Relaxed structures from a DFT study of interstitial H in amorphous In-Zn oxide (In:Zn = 1:5)

They can include metastable forms and reference structures, such as a clean host or a free molecule. Learned potentials proposed many of the starting structures, and made any amorphous part.

A periodic cell (HIn12O78Zn60, charge +1), relaxed in r2SCAN:
151
Lattice="12.3083 0 0 0 12.3083 0 0 0 12.3083" pbc="T T T"
O 10.944 2.853 0.031
O 5.549 7.025 0.015
Zn 9.786 8.3 0.004
O 0.413 0.251 0.139
O 2.822 4.938 0.058
Zn 7.45 6.204 0.225
Zn 8.524 10.911 0.245
Zn 6.117 12.28 0.262
O 9.595 5.542 0.375
Zn 6.28 2.864 0.619
Zn 9.282 1.812 0.847
H 11.23 3.332 0.828
O 0.401 6.942 0.943
Zn 3.287 10.162 1.01
Zn 11.231 11.62 0.99
O 3.066 1.419 1.078
O 3.127 8.081 1.086
O 4.906 3.976 1.345
O 4.949 10.969 1.343
Zn 3.062 3.342 1.418
In 0.748 8.891 1.599
O 7.917 2.849 1.686
In 2.292 6.145 1.662
Zn 1.433 0.496 1.771
Zn 4.961 7.64 1.756
Zn 8.698 4.532 1.947
In 11.099 6.054 1.902
O 9.839 7.84 1.924
O 10.38 0.782 2.07
O 6.014 0.999 2.055
O 8.35 10.67 2.182
O 7.334 5.859 2.33
O 11.783 10.296 2.363
O 1.768 4.292 2.481
Zn 6.466 10.477 2.473
O 2.506 11.252 2.545
O 10.485 4.07 2.635
In 4.223 0.243 2.669
Zn 5.545 4.961 2.876
Zn 7.993 7.599 2.899
O 6.246 8.55 2.878
Zn 9.93 9.537 2.945
O 4.098 6.307 2.983
Zn 11.262 2.178 3.162
Zn 9.084 12.167 3.203
Zn 6.945 2.177 3.283
O 0.49 0.949 3.44
O 1.528 8.329 3.462
O 12.019 5.909 3.827
Zn 12.037 11.423 3.994
Zn 2.268 10.088 4.112
O 5.8 3.489 4.181
O 8.137 1.061 4.346
Zn 1.365 4.612 4.288
Zn 3.153 7.282 4.347
O 10.197 11.007 4.348
O 5.764 11.131 4.36
O 8.784 8.492 4.487
Zn 10.674 4.695 4.574
Zn 5.672 9.106 4.639
O 3.641 0.877 4.721
Zn 0.403 7.411 4.789
O 3.694 9.062 4.919
O 10.908 2.765 5
In 1.596 1.047 5.27
O 1.204 11.225 5.316
O 1.998 6.139 5.413
Zn 7.149 12.119 5.429
Zn 4.652 2.423 5.491
O 1.5 3.145 5.524
Zn 9.251 2.035 5.59
Zn 6.346 4.369 5.828
Zn 8.392 7.186 5.78
Zn 4.566 11.776 5.817
O 9.97 5.859 5.94
O 11.79 8.671 5.888
In 9.833 9.761 5.983
O 7.969 3.355 6.292
O 5.829 1.062 6.455
Zn 12.163 2.863 6.516
O 5.826 8.587 6.484
O 7.178 5.939 6.55
O 8.057 10.9 6.627
O 4.509 3.999 6.68
Zn 2.896 5.156 6.854
Zn 3.819 8.878 6.851
Zn 0.547 10.079 6.877
Zn 10.995 7.239 6.992
O 11.125 11.039 7.204
O 0.843 1.255 7.37
O 9.227 1.306 7.409
In 8.943 4.771 7.418
O 9.272 8.133 7.412
Zn 5.835 6.942 7.477
Zn 6.583 9.998 7.546
Zn 7.301 1.926 7.602
O 4.658 10.965 7.616
O 10.916 3.784 7.719
O 3.705 6.93 7.668
O 2.186 9.425 7.815
Zn 9.38 11.774 7.84
O 0.055 6.813 8.2
Zn 5.069 0.481 8.348
O 1.813 4.281 8.347
Zn 1.824 7.585 8.346
Zn 12.267 4.908 8.449
Zn 12.173 12.229 8.466
Zn 1.985 2.293 8.574
Zn 4.711 3.622 8.634
Zn 10.241 2.291 8.718
O 6.639 3.389 8.844
O 3.863 1.848 8.97
O 6.848 0.532 9.117
Zn 3.35 10.368 9.188
O 7.18 9.389 9.262
O 8.976 5.57 9.362
O 6.352 6.819 9.354
In 8.634 7.759 9.412
Zn 4.289 6.819 9.585
O 0.268 10.749 9.626
O 9.416 11.296 9.693
O 11.405 1.196 9.823
Zn 6.981 5.037 9.832
Zn 7.467 11.221 9.943
O 4.15 4.929 10.019
O 4.131 8.745 10.217
Zn 7.108 2.115 10.345
O 9.053 2.684 10.269
O 1.79 6.984 10.284
Zn 12.089 7.012 10.278
Zn 10.902 10.12 10.274
O 10.577 8.144 10.441
In 1.996 4.755 10.497
O 12.006 5.001 10.453
O 3.107 11.721 10.548
Zn 9.71 0.667 10.654
O 1.799 2.546 10.663
In 10.016 4.431 10.983
In 6.131 8.662 11.029
In 3.535 1.362 11.136
Zn 1.264 11.331 11.125
Zn 0.117 1.869 11.36
O 8.062 7.813 11.515
Zn 2.657 8.248 11.464
O 5.593 1.598 11.559
O 6.836 4.514 11.68
O 6.781 10.618 11.691
O 8.383 0.533 12.034
Zn 4.841 5.125 11.962
O 10.316 10.272 12.215
O 1.656 9.799 12.256

A periodic cell (HIn12O78Zn60, charge +1), relaxed in HSE06:
151
Lattice="12.3083 0 0 0 12.3083 0 0 0 12.3083" pbc="T T T"
O 10.936 2.855 0.029
O 2.812 4.944 0.047
O 5.542 7.038 0.002
O 0.407 0.251 0.14
Zn 7.433 6.206 0.218
Zn 8.514 10.93 0.258
Zn 6.091 12.274 0.257
O 9.617 5.538 0.362
Zn 6.263 2.854 0.633
H 11.208 3.336 0.824
Zn 9.272 1.81 0.853
O 0.405 6.944 0.973
Zn 3.289 10.158 1.03
Zn 11.23 11.611 0.99
O 3.058 1.425 1.08
O 3.129 8.08 1.093
O 4.897 3.981 1.34
Zn 3.055 3.35 1.409
O 4.947 10.982 1.356
In 2.301 6.144 1.646
In 0.754 8.886 1.604
O 7.91 2.851 1.689
Zn 1.428 0.496 1.769
Zn 4.969 7.632 1.755
Zn 8.697 4.535 1.916
In 11.1 6.055 1.903
O 9.841 7.83 1.919
O 10.374 0.781 2.069
O 5.997 1.007 2.064
O 8.344 10.675 2.189
O 7.335 5.865 2.315
O 11.789 10.285 2.354
O 1.776 4.312 2.474
Zn 6.458 10.484 2.496
O 10.482 4.087 2.622
O 2.515 11.264 2.551
In 4.207 0.264 2.65
Zn 5.545 4.954 2.873
Zn 7.988 7.606 2.896
O 6.241 8.554 2.885
Zn 9.928 9.531 2.94
O 4.095 6.304 2.971
Zn 11.257 2.179 3.161
Zn 9.097 12.16 3.214
Zn 6.951 2.17 3.289
O 0.487 0.947 3.441
O 1.529 8.344 3.46
O 12.012 5.91 3.821
Zn 12.04 11.418 3.983
Zn 2.278 10.091 4.113
O 5.815 3.495 4.19
Zn 1.376 4.612 4.283
Zn 3.15 7.283 4.33
O 10.207 10.992 4.349
O 8.144 1.055 4.353
O 5.78 11.122 4.384
O 8.794 8.484 4.489
Zn 10.673 4.701 4.566
Zn 5.666 9.109 4.649
O 3.638 0.88 4.712
Zn 0.41 7.407 4.775
O 3.693 9.054 4.924
O 10.892 2.772 4.99
In 1.6 1.042 5.256
O 1.209 11.23 5.308
O 2.008 6.135 5.405
Zn 7.16 12.116 5.439
Zn 4.659 2.425 5.483
O 1.486 3.125 5.499
Zn 9.243 2.039 5.602
Zn 8.417 7.186 5.795
Zn 4.577 11.788 5.814
Zn 6.353 4.361 5.85
O 9.982 5.862 5.949
O 11.788 8.662 5.882
In 9.84 9.756 5.979
O 7.981 3.363 6.322
O 5.833 1.064 6.456
Zn 12.156 2.843 6.499
O 7.189 5.939 6.547
O 5.822 8.586 6.492
O 8.068 10.886 6.627
O 4.51 3.995 6.683
Zn 2.907 5.167 6.858
Zn 3.815 8.868 6.852
Zn 0.548 10.075 6.86
Zn 11 7.253 7.005
O 11.124 11.027 7.203
O 0.847 1.249 7.356
O 9.229 1.302 7.415
In 8.961 4.784 7.413
O 9.278 8.138 7.424
Zn 5.85 6.942 7.474
Zn 6.591 9.989 7.548
Zn 7.307 1.927 7.619
O 4.66 10.973 7.619
O 10.926 3.787 7.708
O 3.705 6.93 7.675
O 2.185 9.426 7.817
Zn 9.381 11.767 7.834
O 0.061 6.81 8.204
Zn 5.078 0.483 8.347
O 1.817 4.279 8.35
Zn 1.826 7.593 8.365
Zn 12.273 4.905 8.453
Zn 12.162 12.229 8.469
Zn 1.983 2.292 8.567
Zn 4.702 3.612 8.64
Zn 10.24 2.305 8.711
O 6.625 3.379 8.856
O 3.855 1.838 8.971
O 6.849 0.526 9.127
Zn 3.362 10.373 9.187
O 7.188 9.382 9.267
O 8.979 5.57 9.351
O 6.353 6.811 9.35
In 8.636 7.756 9.415
Zn 4.302 6.819 9.583
O 0.257 10.759 9.639
O 9.415 11.306 9.691
O 11.402 1.21 9.815
Zn 6.99 5.028 9.83
O 4.143 4.928 10.021
Zn 7.474 11.215 9.958
O 4.139 8.746 10.226
O 9.055 2.702 10.26
O 1.789 6.981 10.293
Zn 12.083 7.003 10.267
Zn 10.891 10.121 10.277
Zn 7.098 2.11 10.35
O 10.57 8.142 10.434
In 2.002 4.756 10.49
O 12.001 4.994 10.45
Zn 9.698 0.681 10.635
O 3.102 11.727 10.553
O 1.804 2.548 10.668
In 10.02 4.431 10.979
In 6.137 8.661 11.02
In 3.524 1.359 11.125
Zn 1.264 11.319 11.134
Zn 0.113 1.869 11.357
O 8.057 7.805 11.504
Zn 2.663 8.249 11.469
O 5.57 1.594 11.565
O 6.832 4.512 11.679
O 6.774 10.609 11.696
O 8.38 0.543 12.024
Zn 4.842 5.124 11.957
O 10.296 10.273 12.218
Zn 9.777 8.3 12.306
O 1.658 9.793 12.274

A periodic cell (HIn12O78Zn60, charge +1), relaxed in r2SCAN:
151
Lattice="12.3083 0 0 0 12.3083 0 0 0 12.3083" pbc="T T T"
O 5.552 7.034 0.014
Zn 9.804 8.263 0.043
O 2.845 4.955 0.054
O 0.395 0.272 0.153
Zn 7.454 6.191 0.228
Zn 6.182 0 0.267
Zn 8.531 10.937 0.261
O 9.574 5.545 0.376
Zn 6.31 2.885 0.596
Zn 9.387 1.879 0.834
O 0.407 6.912 0.965
Zn 3.3 10.141 0.996
Zn 11.212 11.638 0.992
O 3.083 1.424 1.066
O 3.136 8.075 1.086
O 4.92 3.975 1.344
O 4.959 10.959 1.318
Zn 3.077 3.348 1.404
In 0.758 8.866 1.597
O 7.929 2.833 1.668
In 2.313 6.145 1.68
Zn 1.442 0.541 1.765
Zn 4.974 7.625 1.767
In 11.102 5.971 1.882
Zn 8.652 4.537 1.95
O 9.87 7.815 1.951
O 10.391 0.765 2.108
O 6.032 0.973 2.056
O 8.355 10.646 2.193
O 7.305 5.88 2.331
O 11.813 10.297 2.333
O 1.776 4.283 2.464
Zn 6.463 10.471 2.467
O 2.505 11.25 2.514
In 4.229 0.235 2.635
O 10.373 4.118 2.747
Zn 5.535 4.963 2.88
Zn 8.003 7.607 2.906
O 6.239 8.551 2.897
Zn 9.963 9.535 2.915
O 4.095 6.321 3.026
Zn 11.254 2.276 3.062
Zn 9.074 12.164 3.202
Zn 6.974 2.164 3.259
O 0.515 1.038 3.419
O 1.558 8.314 3.463
O 12.005 5.885 3.838
Zn 12.057 11.508 3.9
Zn 2.295 10.079 4.078
O 5.826 3.478 4.165
Zn 1.283 4.635 4.231
O 10.249 11.014 4.313
O 8.129 1.041 4.357
Zn 3.18 7.273 4.443
O 5.741 11.124 4.354
O 8.806 8.474 4.499
Zn 10.615 4.712 4.627
Zn 5.632 9.11 4.645
O 3.642 0.892 4.675
Zn 0.416 7.388 4.766
O 10.96 2.759 4.984
O 3.661 9.076 5.029
In 1.619 1.095 5.239
O 1.213 11.256 5.244
O 1.985 6.118 5.441
Zn 7.129 12.088 5.43
Zn 9.284 2.037 5.544
Zn 4.712 2.382 5.452
O 1.553 3.235 5.56
Zn 6.353 4.356 5.812
Zn 8.369 7.17 5.785
Zn 4.515 11.753 5.786
O 11.797 8.638 5.869
In 9.914 9.754 5.919
O 9.941 5.868 6.001
O 7.984 3.341 6.267
O 5.829 1.017 6.442
Zn 12.171 2.87 6.51
O 5.911 8.599 6.468
O 4.49 3.952 6.644
O 7.151 5.924 6.563
O 8.178 10.903 6.562
Zn 2.693 4.755 6.653
Zn 0.597 10.075 6.722
Zn 10.964 7.251 7.017
Zn 3.869 9.058 6.981
O 11.184 10.985 7.247
O 0.877 1.259 7.32
O 9.247 1.292 7.359
Zn 5.755 6.909 7.435
O 9.214 8.182 7.425
In 8.913 4.734 7.458
Zn 7.127 9.601 7.467
Zn 7.311 1.904 7.572
O 4.372 11.012 7.574
O 10.913 3.777 7.702
O 3.753 7.15 7.69
Zn 9.42 11.78 7.826
O 1.989 9.463 7.991
O 0.043 6.809 8.197
Zn 1.857 7.493 8.246
Zn 5.041 0.441 8.307
O 1.768 4.226 8.348
Zn 12.119 12.282 8.383
Zn 12.23 4.904 8.474
Zn 1.964 2.247 8.631
Zn 4.692 3.63 8.609
Zn 10.257 2.267 8.683
O 6.626 3.407 8.787
O 3.866 1.844 8.97
O 6.82 0.522 9.075
H 0.782 10.104 9.215
Zn 3.394 10.384 9.247
O 6.376 6.83 9.333
O 7.31 9.384 9.318
O 9.003 5.526 9.398
In 8.663 7.67 9.468
Zn 4.302 6.852 9.584
O 0.245 10.761 9.713
O 9.447 11.387 9.699
O 11.461 1.175 9.771
Zn 6.981 5.032 9.82
Zn 7.483 11.254 9.931
O 4.143 4.951 9.986
O 9.003 2.664 10.158
Zn 7.079 2.118 10.288
O 1.818 6.978 10.255
Zn 12.121 7.001 10.283
O 4.167 8.79 10.256
Zn 10.761 10.104 10.307
In 1.997 4.752 10.498
O 12.034 5.006 10.465
O 10.604 8.139 10.451
O 3.083 11.753 10.571
Zn 9.727 0.78 10.697
O 1.795 2.536 10.684
In 6.165 8.674 11.045
In 3.559 1.391 11.138
In 10.075 4.312 11.071
Zn 1.318 11.399 11.259
Zn 0.066 1.96 11.413
O 5.613 1.612 11.547
Zn 2.682 8.212 11.461
O 8.079 7.806 11.553
O 6.814 4.52 11.665
O 6.801 10.635 11.674
Zn 4.842 5.136 11.948
O 8.394 0.544 12.076
O 1.653 9.764 12.23
O 10.312 10.254 12.237
O 10.883 2.779 12.271

A periodic cell (HIn12O78Zn60, charge +1), relaxed in HSE06:
151
Lattice="12.3083 0 0 0 12.3083 0 0 0 12.3083" pbc="T T T"
O 2.835 4.962 0.042
O 5.539 7.05 0.005
Zn 9.795 8.263 0.036
O 0.394 0.264 0.151
Zn 7.433 6.192 0.228
Zn 6.163 -0.001 0.261
Zn 8.52 10.949 0.266
O 9.601 5.537 0.367
Zn 6.292 2.884 0.607
Zn 9.368 1.868 0.838
O 0.414 6.917 1.002
Zn 3.307 10.141 1.01
Zn 11.215 11.63 0.993
O 3.075 1.429 1.066
O 3.132 8.076 1.099
O 4.908 3.985 1.34
O 4.961 10.973 1.33
Zn 3.07 3.355 1.394
In 0.778 8.861 1.609
O 7.92 2.838 1.669
In 2.324 6.141 1.664
Zn 1.439 0.54 1.762
Zn 4.978 7.621 1.771
Zn 8.658 4.539 1.923
In 11.103 5.979 1.887
O 9.87 7.809 1.943
O 10.389 0.766 2.105
O 6.015 0.984 2.062
O 8.351 10.655 2.195
O 7.309 5.885 2.319
O 11.825 10.286 2.322
O 1.78 4.3 2.454
Zn 6.458 10.477 2.488
O 2.517 11.259 2.52
In 4.217 0.254 2.617
O 10.375 4.138 2.739
Zn 5.537 4.957 2.878
Zn 8.001 7.615 2.901
O 6.237 8.555 2.904
Zn 9.965 9.535 2.9
O 4.091 6.319 3.017
Zn 11.246 2.275 3.065
Zn 9.089 12.16 3.211
Zn 6.98 2.159 3.262
O 0.516 1.036 3.423
O 1.561 8.333 3.475
O 11.999 5.889 3.838
Zn 12.072 11.497 3.89
Zn 2.313 10.084 4.087
O 5.84 3.484 4.175
Zn 1.286 4.642 4.22
O 10.266 11.001 4.303
O 8.135 1.036 4.362
Zn 3.18 7.273 4.436
O 5.759 11.119 4.375
O 8.82 8.467 4.499
Zn 10.615 4.72 4.622
O 3.637 0.895 4.664
Zn 5.641 9.116 4.66
Zn 0.424 7.386 4.762
O 10.941 2.766 4.978
O 3.672 9.07 5.036
In 1.623 1.091 5.229
O 1.222 11.26 5.241
Zn 4.72 2.378 5.442
O 1.994 6.11 5.433
Zn 7.143 12.084 5.443
O 1.543 3.224 5.539
Zn 9.272 2.041 5.559
Zn 6.353 4.348 5.838
Zn 8.386 7.168 5.792
Zn 4.524 11.764 5.782
O 11.794 8.633 5.87
In 9.929 9.754 5.901
O 9.95 5.875 6.01
O 7.99 3.35 6.299
O 5.832 1.013 6.444
Zn 12.163 2.857 6.494
O 5.934 8.609 6.481
O 4.484 3.938 6.646
Zn 2.681 4.726 6.637
O 7.154 5.926 6.557
O 8.206 10.89 6.554
Zn 0.597 10.075 6.716
Zn 10.961 7.268 7.032
Zn 3.888 9.069 6.987
O 11.188 10.986 7.238
O 0.881 1.256 7.301
O 9.242 1.289 7.366
Zn 5.768 6.922 7.438
O 9.202 8.192 7.437
In 8.927 4.75 7.45
Zn 7.211 9.549 7.465
Zn 7.311 1.905 7.592
O 4.335 11.025 7.571
O 10.919 3.782 7.689
O 3.76 7.178 7.701
Zn 9.43 11.775 7.821
O 1.969 9.473 8.011
O 0.044 6.806 8.199
Zn 5.04 0.437 8.305
O 1.766 4.22 8.347
Zn 1.859 7.511 8.269
Zn 12.119 12.284 8.378
Zn 12.232 4.901 8.478
Zn 1.959 2.245 8.628
Zn 4.678 3.62 8.616
Zn 10.249 2.283 8.676
O 6.605 3.394 8.801
O 3.855 1.833 8.973
O 6.811 0.51 9.084
H 0.78 10.115 9.202
O 6.376 6.822 9.334
O 7.327 9.368 9.329
Zn 3.385 10.391 9.254
O 9.003 5.527 9.382
In 8.661 7.654 9.484
Zn 4.312 6.856 9.581
O 11.457 1.185 9.75
O 0.241 10.759 9.71
O 9.447 11.396 9.696
Zn 6.988 5.019 9.818
Zn 7.489 11.244 9.939
O 4.13 4.955 9.984
O 8.998 2.683 10.149
Zn 7.065 2.106 10.293
O 1.813 6.975 10.266
Zn 12.111 6.991 10.271
O 4.172 8.796 10.27
Zn 10.755 10.107 10.309
O 10.595 8.139 10.444
In 1.999 4.755 10.49
O 12.03 4.997 10.464
O 3.072 11.76 10.58
Zn 9.717 0.798 10.681
O 1.8 2.542 10.689
In 6.17 8.672 11.039
In 3.546 1.389 11.13
In 10.084 4.3 11.077
Zn 1.31 11.378 11.263
Zn 0.064 1.944 11.401
Zn 2.686 8.212 11.467
O 5.588 1.612 11.553
O 8.072 7.794 11.553
O 6.806 4.522 11.666
O 6.792 10.624 11.676
Zn 4.839 5.139 11.942
O 8.381 0.548 12.06
O 10.863 2.749 12.246
O 1.659 9.757 12.247
O 10.296 10.257 12.237

A periodic cell (HIn12O78Zn60, charge +1), relaxed in r2SCAN:
151
Lattice="12.3083 0 0 0 12.3083 0 0 0 12.3083" pbc="T T T"
O 10.922 2.869 0.01
O 1.61 9.712 0.027
O 2.87 4.979 0.139
O 5.692 6.968 0.073
O 0.454 0.25 0.165
Zn 7.642 6.382 0.28
O 9.505 5.538 0.44
Zn 8.154 11.242 0.357
Zn 9.352 1.925 0.63
Zn 5.964 2.183 0.948
O 0.323 6.927 0.857
O 3.266 8.048 1.063
Zn 11.195 11.784 1.075
O 3.051 1.483 1.151
O 4.999 3.835 1.323
Zn 3.162 10.01 1.288
O 4.82 10.971 1.377
O 7.805 2.779 1.527
Zn 3.075 3.423 1.483
In 0.472 8.874 1.561
In 2.254 6.237 1.68
Zn 1.397 0.594 1.812
Zn 5.064 7.621 1.78
O 9.876 8.01 1.81
In 10.999 6.057 1.868
Zn 8.578 4.448 1.988
O 10.274 0.898 2.07
O 8.248 10.827 2.245
O 7.354 5.909 2.374
O 11.691 10.38 2.372
O 5.98 0.965 2.482
O 1.783 4.375 2.515
Zn 6.363 10.637 2.548
O 2.423 11.294 2.633
In 4.123 0.258 2.737
O 10.309 4.145 2.765
Zn 5.576 4.93 2.843
Zn 7.996 7.666 2.901
O 6.265 8.642 2.903
Zn 9.834 9.655 2.946
O 4.147 6.282 2.962
Zn 11.172 2.318 3.092
O 1.518 8.324 3.308
Zn 9.059 12.295 3.258
O 0.425 1.051 3.446
Zn 7.032 2.301 3.407
O 11.988 5.96 3.75
Zn 12.012 11.518 3.985
Zn 2.198 10.047 4.145
O 5.896 3.618 4.288
Zn 1.318 4.632 4.298
Zn 3.194 7.21 4.328
O 10.182 11.107 4.412
O 8.175 1.16 4.471
O 8.885 8.487 4.464
O 5.705 11.112 4.477
Zn 10.688 4.733 4.594
Zn 0.431 7.433 4.703
Zn 5.62 9.101 4.666
O 3.608 0.948 4.801
O 3.631 8.999 4.917
O 10.921 2.797 5.045
In 1.559 1.14 5.266
O 1.172 11.284 5.307
O 1.967 6.164 5.387
Zn 7.117 12.174 5.436
Zn 4.721 2.47 5.521
O 1.476 3.232 5.589
Zn 9.287 2.107 5.736
Zn 8.571 7.154 5.75
O 11.864 8.718 5.812
Zn 4.511 11.839 5.893
Zn 6.374 4.478 5.994
O 10.124 5.861 6.023
In 9.871 9.792 5.992
O 5.837 1.094 6.507
O 7.984 3.407 6.489
O 5.759 8.574 6.52
Zn 12.129 2.937 6.587
O 7.342 6.017 6.64
O 8.05 10.905 6.595
O 4.525 4.011 6.751
Zn 3.776 8.656 6.845
Zn 0.653 10.081 6.826
Zn 2.853 5.137 6.857
Zn 11.143 7.295 6.961
O 0.831 1.303 7.352
O 9.413 8.191 7.387
O 9.24 1.293 7.52
In 9.103 4.8 7.519
Zn 6.491 10.117 7.478
O 11.188 10.837 7.48
Zn 7.298 1.929 7.703
O 3.512 6.861 7.707
Zn 6.325 7.236 7.73
O 4.641 11.018 7.676
O 2.217 9.402 7.803
O 10.948 3.704 7.923
Zn 9.315 11.771 7.871
O 0.012 6.881 8.339
Zn 5.083 0.513 8.422
O 1.779 4.316 8.394
Zn 1.796 7.581 8.439
Zn 12.28 0.008 8.479
Zn 12.238 4.973 8.55
Zn 1.942 2.363 8.566
Zn 4.673 3.575 8.696
O 3.766 1.785 9.002
Zn 10.106 2.226 9.001
O 6.881 0.315 9.108
O 6.504 3.131 9.067
O 7.124 9.131 9.068
Zn 3.362 10.326 9.191
O 9.086 5.742 9.39
In 8.912 7.885 9.431
Zn 4.274 6.631 9.47
O 6.273 6.564 9.49
Zn 11.235 9.969 9.47
O 9.412 10.826 9.537
O 0.614 10.874 9.594
Zn 7.253 4.789 9.777
O 11.286 0.988 9.898
Zn 7.49 10.964 9.861
O 4.109 4.794 10.126
O 8.855 3.103 10.175
O 4.161 8.688 10.164
O 1.851 6.979 10.373
Zn 7.229 1.751 10.486
Zn 12.187 7.054 10.534
O 10.791 8.35 10.482
In 1.988 4.75 10.589
O 12.088 5.079 10.56
O 1.68 2.533 10.672
O 3.383 11.626 10.789
Zn 10.017 12.169 10.835
In 6.159 8.428 10.902
In 10.166 4.419 11.12
In 3.414 1.453 11.155
Zn 1.361 11.297 11.272
Zn 12.279 1.895 11.43
O 8.199 7.935 11.457
Zn 2.762 8.265 11.485
O 5.469 1.296 11.604
O 6.675 10.463 11.567
O 8.433 0.657 11.729
O 6.921 4.687 11.708
Zn 5.162 11.613 11.858
Zn 4.888 5.092 12.018
H 7.265 3.915 12.184
O 10.066 10.705 12.241
Zn 9.796 8.756 12.251

A periodic cell (HIn12O78Zn60, charge +1), relaxed in HSE06:
151
Lattice="12.3083 0 0 0 12.3083 0 0 0 12.3083" pbc="T T T"
O 10.933 2.855 0.028
O 1.616 9.714 0.039
O 2.852 4.973 0.125
O 5.678 6.983 0.058
O 0.447 0.238 0.169
Zn 7.638 6.387 0.274
O 9.529 5.546 0.434
Zn 8.163 11.242 0.357
Zn 9.347 1.924 0.647
O 0.334 6.934 0.921
Zn 5.951 2.195 0.955
O 3.243 8.043 1.08
Zn 11.192 11.765 1.079
O 3.047 1.479 1.155
O 4.987 3.846 1.314
Zn 3.174 10.016 1.285
O 4.822 10.982 1.384
O 7.799 2.794 1.531
Zn 3.069 3.419 1.472
In 0.519 8.874 1.586
In 2.259 6.216 1.667
Zn 1.397 0.585 1.81
Zn 5.056 7.613 1.775
O 9.856 8.002 1.803
In 10.994 6.077 1.884
Zn 8.583 4.463 1.972
O 10.276 0.889 2.075
O 8.243 10.827 2.244
O 7.35 5.918 2.358
O 11.7 10.358 2.366
O 5.954 0.981 2.485
O 1.799 4.379 2.519
Zn 6.36 10.63 2.559
O 2.437 11.295 2.638
In 4.113 0.268 2.725
O 10.307 4.169 2.76
Zn 5.571 4.928 2.84
Zn 7.984 7.676 2.898
O 6.251 8.64 2.906
Zn 9.837 9.645 2.942
O 4.139 6.281 2.954
Zn 11.169 2.321 3.087
O 1.523 8.346 3.342
Zn 9.07 12.28 3.264
O 0.426 1.04 3.448
Zn 7.033 2.29 3.406
O 11.985 5.961 3.757
Zn 12.015 11.508 3.979
Zn 2.212 10.06 4.159
O 5.894 3.614 4.283
Zn 1.34 4.632 4.303
Zn 3.185 7.224 4.31
O 10.19 11.087 4.409
O 8.177 1.15 4.469
O 8.885 8.483 4.464
O 5.717 11.11 4.487
Zn 10.687 4.738 4.593
Zn 0.437 7.426 4.709
Zn 5.618 9.106 4.675
O 3.601 0.942 4.797
O 3.637 9.001 4.927
O 10.903 2.801 5.032
In 1.561 1.13 5.255
O 1.171 11.287 5.31
O 1.987 6.16 5.389
Zn 7.124 12.172 5.444
Zn 4.718 2.468 5.518
O 1.463 3.204 5.569
Zn 9.276 2.107 5.736
Zn 8.581 7.16 5.764
O 11.86 8.707 5.823
Zn 4.524 11.845 5.89
Zn 6.379 4.464 5.985
O 10.123 5.866 6.027
In 9.872 9.786 5.986
O 5.839 1.095 6.508
O 7.989 3.413 6.498
O 5.763 8.568 6.526
Zn 12.118 2.904 6.567
O 7.336 6.01 6.612
O 8.059 10.896 6.592
O 4.533 4.005 6.758
Zn 3.777 8.669 6.849
Zn 0.644 10.08 6.824
Zn 2.877 5.149 6.867
Zn 11.13 7.303 6.98
O 0.838 1.294 7.346
O 9.408 8.204 7.393
O 9.24 1.302 7.521
In 9.109 4.803 7.502
Zn 6.508 10.091 7.483
O 11.176 10.841 7.464
Zn 7.302 1.936 7.713
O 3.538 6.869 7.716
Zn 6.279 7.18 7.697
O 4.647 11.016 7.676
O 2.215 9.405 7.811
O 10.949 3.708 7.897
Zn 9.313 11.776 7.854
O 0.03 6.86 8.321
Zn 5.092 0.508 8.417
O 1.791 4.311 8.397
Zn 1.811 7.581 8.438
Zn 12.261 0.013 8.481
Zn 12.249 4.951 8.542
Zn 1.954 2.359 8.556
Zn 4.686 3.57 8.709
O 3.773 1.781 9.003
Zn 10.108 2.246 8.992
O 6.883 0.32 9.115
O 6.519 3.138 9.081
O 7.137 9.151 9.09
Zn 3.38 10.325 9.192
O 9.069 5.748 9.35
In 8.88 7.866 9.422
Zn 4.274 6.641 9.495
O 6.272 6.579 9.481
Zn 11.202 9.976 9.467
O 9.414 10.871 9.537
O 0.58 10.875 9.597
Zn 7.272 4.796 9.791
O 11.285 1.011 9.896
Zn 7.501 10.974 9.881
O 4.105 4.8 10.128
O 8.88 3.126 10.188
O 4.159 8.692 10.185
O 1.843 6.976 10.371
O 10.764 8.336 10.448
Zn 7.226 1.753 10.491
O 12.085 5.068 10.549
Zn 12.167 7.043 10.455
In 1.989 4.748 10.579
O 1.697 2.533 10.679
O 3.376 11.634 10.791
Zn 10.012 12.196 10.836
In 6.161 8.437 10.896
In 3.414 1.446 11.141
In 10.191 4.399 11.152
Zn 1.348 11.282 11.268
Zn 12.29 1.885 11.433
O 8.188 7.929 11.447
Zn 2.75 8.255 11.495
O 5.451 1.305 11.611
O 6.67 10.465 11.576
O 8.431 0.667 11.738
O 6.926 4.691 11.718
Zn 5.165 11.623 11.867
Zn 4.885 5.097 12.015
H 7.265 3.93 12.204
Zn 9.791 8.748 12.235
O 10.063 10.703 12.232
